Relaxed point defects in AlSiSe (R-3m)

Each is one defect in a periodic cell, named by the atoms that it adds and removes. Nearby atoms may have rearranged, and its site needn't be the most stable one. Unless it was free, the lattice is the bulk crystal's, which may come from another functional.

Se in place of one Si atom (Al16Se17Si15, charge -2), loosely relaxed in r2SCAN+rVV10:
48
Lattice="1.9011 -9.8786 0 -9.5057 -3.2929 0 0 -4.3905 -11.2196" pbc="T T T"
Se -3.667 -15.208 -9.791
Se -1.967 -11.889 -9.678
Se -7.618 -15.241 -9.618
Se -7.595 -8.679 -9.586
Se -1.89 -5.402 -9.619
Se -5.698 -11.99 -9.528
Se -3.822 -8.683 -9.509
Se -0.003 -8.533 -9.329
Al -0.088 -13.054 -8.584
Al -7.497 -6.401 -8.616
Al -3.743 -13.131 -8.48
Al -3.812 -6.443 -8.475
Al -7.592 -13.099 -8.432
Al -5.728 -9.79 -8.441
Al -1.901 -9.784 -8.414
Al -0.003 -6.199 -8.262
Si -7.598 -6.569 -6.284
Si -1.907 -3.314 -6.248
Si -7.59 -13.184 -6.01
Si -3.788 -13.205 -6.023
Si -5.705 -9.856 -6.011
Si -1.872 -9.871 -5.975
Si -3.823 -6.568 -6.032
Si 0.004 -6.585 -5.824
Si -5.695 -14.352 -5.304
Si 0.028 -11.069 -5.293
Si -3.791 -10.993 -5.252
Si -5.764 -7.63 -5.3
Si -3.74 -4.372 -5.282
Si -7.566 -10.995 -5.163
Si -1.939 -7.656 -5.161
Se 0.068 -4.574 -4.656
Al 0.018 -11.137 -2.855
Al -5.797 -7.742 -2.854
Al -7.621 -4.563 -2.864
Al -3.825 -11.073 -2.827
Al -3.744 -4.476 -2.846
Al -7.601 -11.045 -2.734
Al -1.949 -7.735 -2.737
Al -0.038 -4.67 -2.34
Se -5.693 -12.237 -1.725
Se -3.881 -8.878 -1.74
Se -0.016 -8.912 -1.734
Se -5.69 -5.56 -1.727
Se -3.804 -2.28 -1.718
Se 0.001 -2.318 -1.635
Se -7.509 -8.938 -1.452
Se -2.055 -5.639 -1.43

Se in place of one Si atom (Al16Se17Si15, charge -4), loosely relaxed in r2SCAN+rVV10:
48
Lattice="1.9011 -9.8786 0 -9.5057 -3.2929 0 0 -4.3905 -11.2196" pbc="T T T"
Se -3.679 -15.238 -9.763
Se -1.922 -11.958 -9.687
Se -7.597 -15.311 -9.595
Se -5.688 -12.012 -9.508
Se -7.586 -8.729 -9.525
Se -3.801 -8.701 -9.516
Se 0.011 -8.708 -9.519
Se -1.906 -5.411 -9.493
Al -3.725 -13.128 -8.49
Al -7.487 -6.454 -8.548
Al -7.602 -13.163 -8.428
Al -0.041 -13.052 -8.425
Al -5.705 -9.801 -8.412
Al -1.879 -9.847 -8.444
Al -3.822 -6.476 -8.427
Al 0.002 -6.477 -8.271
Si -7.706 -6.548 -6.234
Si -1.673 -3.397 -6.093
Si -7.599 -13.127 -6.012
Si -3.733 -13.135 -6.042
Si -5.742 -9.855 -5.998
Si -1.854 -9.834 -6.015
Si -3.833 -6.574 -5.995
Si -0.033 -6.162 -5.901
Si -5.646 -14.263 -5.364
Si 0.024 -11.057 -5.32
Si -7.737 -10.887 -5.288
Si -3.779 -10.935 -5.275
Si -5.822 -7.612 -5.324
Si -1.812 -7.59 -5.313
Si -3.691 -4.344 -5.297
Se 0.183 -3.573 -4.064
Al -7.904 -4.897 -2.993
Al 0.171 -11.232 -2.86
Al -3.852 -11.053 -2.862
Al -7.633 -11.021 -2.852
Al -5.856 -7.711 -2.877
Al -1.879 -7.72 -2.887
Al -3.812 -4.434 -2.864
Se -5.736 -12.205 -1.883
Se -3.837 -8.81 -1.851
Al -0.041 -4.259 -1.898
Se -0.019 -8.881 -1.797
Se -5.76 -5.544 -1.781
Se -3.808 -2.248 -1.762
Se -7.55 -8.911 -1.488
Se -2.045 -5.612 -1.547
Se -0.052 -1.963 -1.074

Se in place of one Si atom (Al16Se17Si15, charge -1, atomic moments summing to 0.4 μB), loosely relaxed in r2SCAN+rVV10:
48
Lattice="1.9011 -9.8786 0 -9.5057 -3.2929 0 0 -4.3905 -11.2196" pbc="T T T"
Se -3.779 -15.262 -9.69
Se -1.97 -11.946 -9.698
Se -7.629 -15.265 -9.623
Se -7.621 -8.72 -9.585
Se -1.929 -5.433 -9.613
Se -5.722 -12.013 -9.54
Se -3.832 -8.705 -9.532
Se -0.033 -8.615 -9.416
Al -0.07 -13.083 -8.579
Al -7.601 -6.489 -8.559
Al -3.765 -13.119 -8.49
Al -5.727 -9.817 -8.453
Al -3.843 -6.486 -8.477
Al -7.62 -13.112 -8.446
Al -1.924 -9.839 -8.44
Al -0.029 -6.342 -8.35
Si -7.505 -6.506 -6.19
Si -1.986 -3.248 -6.231
Si -7.597 -13.176 -6.014
Si -3.78 -13.177 -6.039
Si -5.704 -9.864 -6.018
Si -1.89 -9.874 -5.996
Si -3.808 -6.573 -6.031
Si -0.002 -6.622 -5.903
Si 0.014 -11.025 -5.261
Si -3.762 -4.379 -5.258
Si -5.692 -14.289 -5.249
Si -7.572 -10.988 -5.167
Si -3.795 -10.986 -5.225
Si -5.724 -7.663 -5.239
Si -1.929 -7.668 -5.167
Se 0.022 -4.533 -4.827
Al 0.019 -11.082 -2.823
Al -3.803 -11.043 -2.794
Al -5.723 -7.738 -2.794
Al -7.594 -4.494 -2.814
Al -3.759 -4.451 -2.816
Al -7.584 -11.031 -2.736
Al -1.905 -7.717 -2.74
Al 0.032 -4.624 -2.451
Se -5.677 -12.187 -1.682
Se -3.814 -8.853 -1.69
Se 0.012 -8.88 -1.699
Se -5.675 -5.544 -1.695
Se -3.788 -2.262 -1.694
Se 0.018 -2.309 -1.673
Se -7.491 -8.906 -1.487
Se -1.975 -5.582 -1.508

Se in place of one Si atom (Al16Se17Si15, charge -3, atomic moments summing to 0.4 μB), loosely relaxed in r2SCAN+rVV10:
48
Lattice="1.9011 -9.8786 0 -9.5057 -3.2929 0 0 -4.3905 -11.2196" pbc="T T T"
Se -1.94 -11.994 -9.701
Se -7.631 -15.349 -9.585
Se -3.802 -15.299 -9.631
Se -0.004 -8.749 -9.552
Se -5.719 -12.036 -9.517
Se -7.609 -8.755 -9.528
Se -3.831 -8.727 -9.54
Se -1.953 -5.456 -9.535
Al -3.754 -13.123 -8.49
Al -1.906 -9.867 -8.474
Al -7.626 -6.549 -8.468
Al -7.627 -13.183 -8.432
Al -0.081 -13.113 -8.447
Al -5.715 -9.83 -8.418
Al -3.85 -6.517 -8.427
Al -0.037 -6.539 -8.339
Si -3.706 -13.099 -6.053
Si -7.564 -6.512 -6.093
Si -1.747 -3.399 -6.09
Si -7.613 -13.149 -6.017
Si -5.734 -9.877 -5.997
Si -1.843 -9.809 -6.042
Si -3.821 -6.581 -5.995
Si -0.006 -6.17 -5.982
Si -5.623 -14.186 -5.306
Si -0.001 -11.052 -5.302
Si -7.738 -10.902 -5.311
Si -3.755 -10.908 -5.265
Si -1.785 -7.569 -5.325
Si -3.721 -4.362 -5.264
Si -5.745 -7.669 -5.226
Se 0.214 -3.391 -4.22
Al -7.628 -11.024 -2.878
Al -1.87 -7.714 -2.894
Al -7.816 -4.764 -2.923
Al 0.126 -11.181 -2.847
Al -3.819 -11.032 -2.848
Al -5.793 -7.698 -2.795
Al -3.805 -4.417 -2.829
Al 0.021 -4.244 -2.085
Se -5.723 -12.171 -1.863
Se -0.007 -8.859 -1.789
Se -3.801 -8.809 -1.791
Se -5.736 -5.522 -1.72
Se -3.803 -2.238 -1.722
Se -1.966 -5.572 -1.613
Se -7.551 -8.903 -1.535
Se -0.048 -1.991 -1.156

Se in place of one Si atom (Al32Se33Si31, charge +2), relaxed in r2SCAN+rVV10:
96
Lattice="7.6046 -4.3905 -11.2196 0 8.781 -11.2196 7.6046 4.3905 11.2196" pbc="T T T"
Si 7.621 2.059 -17.251
Si 9.629 5.541 -17.249
Si 5.566 5.567 -17.248
Se 7.587 4.397 -16.403
Al 7.61 -2.212 -13.971
Al 5.707 1.048 -13.973
Al 1.889 7.684 -13.971
Al 9.551 7.701 -13.975
Al 13.326 7.682 -13.973
Al 7.607 4.381 -13.864
Se 7.613 -0.01 -12.87
Se 5.699 3.283 -12.928
Se 9.519 3.283 -12.931
Se 3.795 6.585 -12.867
Se 7.608 6.583 -12.942
Se 11.421 6.58 -12.87
Se 7.598 -2.192 -9.536
Se 5.695 1.104 -9.543
Se 9.498 1.103 -9.541
Se 3.799 4.391 -9.541
Se 7.599 4.393 -9.534
Se 11.4 4.395 -9.539
Se 1.904 7.684 -9.548
Se 5.703 7.689 -9.537
Se 9.499 7.691 -9.536
Se 13.302 7.691 -9.538
Al 7.597 0.02 -8.449
Al 11.401 0.019 -8.435
Al 5.701 3.296 -8.435
Al 9.5 3.296 -8.433
Al 13.291 3.291 -8.434
Al 3.816 6.579 -8.45
Al 7.602 6.586 -8.433
Al 11.389 6.583 -8.447
Si 3.776 0.009 -6.01
Si 7.603 0.011 -6.021
Si 11.42 0.002 -6.007
Si 1.893 3.281 -6.008
Si 5.708 3.288 -6.004
Si 9.508 3.292 -6.003
Si 13.315 3.283 -6.006
Si 3.832 6.568 -6.021
Si 7.612 6.583 -6.003
Si 11.396 6.58 -6.019
Si 5.712 9.892 -6.007
Si 9.485 9.897 -6.006
Si 5.705 -1.05 -5.172
Si 9.498 -1.068 -5.179
Si 3.81 2.203 -5.18
Si 7.61 2.197 -5.188
Si 11.404 2.198 -5.185
Si 1.954 5.477 -5.169
Si 5.724 5.476 -5.184
Si 9.507 5.482 -5.186
Si 13.278 5.481 -5.177
Si 3.839 8.741 -5.171
Si 7.603 8.768 -5.177
Si 11.367 8.755 -5.17
Al 7.613 2.193 -2.76
Al 11.417 2.193 -2.756
Al 5.721 5.477 -2.755
Al 9.508 5.478 -2.757
Al 5.664 -1.076 -2.748
Al 3.803 2.194 -2.749
Al 1.914 5.437 -2.746
Al 3.851 8.793 -2.747
Al 7.61 8.775 -2.746
Al 11.368 8.798 -2.746
Se 1.908 1.092 -1.65
Se 9.515 1.095 -1.653
Se 13.314 1.091 -1.653
Se 5.709 1.1 -1.649
Se 3.819 4.389 -1.641
Se 7.616 4.38 -1.65
Se 11.411 4.388 -1.646
Se 5.712 7.67 -1.642
Se 9.511 7.671 -1.643
Se 7.608 10.967 -1.646
Se 3.793 2.2 1.703
Se 7.594 2.207 1.679
Se 11.397 2.203 1.702
Se 5.697 5.494 1.68
Se 9.493 5.494 1.677
Se 7.598 8.79 1.706
Al 1.889 1.09 2.736
Al 13.306 1.1 2.738
Al 7.605 10.995 2.736
Al 5.708 1.098 2.783
Al 9.484 1.101 2.783
Al 7.596 4.398 2.787
Al 11.397 4.412 2.78
Al 9.511 7.681 2.782
Si 7.599 4.394 5.217
Si 5.705 3.295 6.038
Si 9.496 3.299 6.04
Si 7.604 6.583 6.039
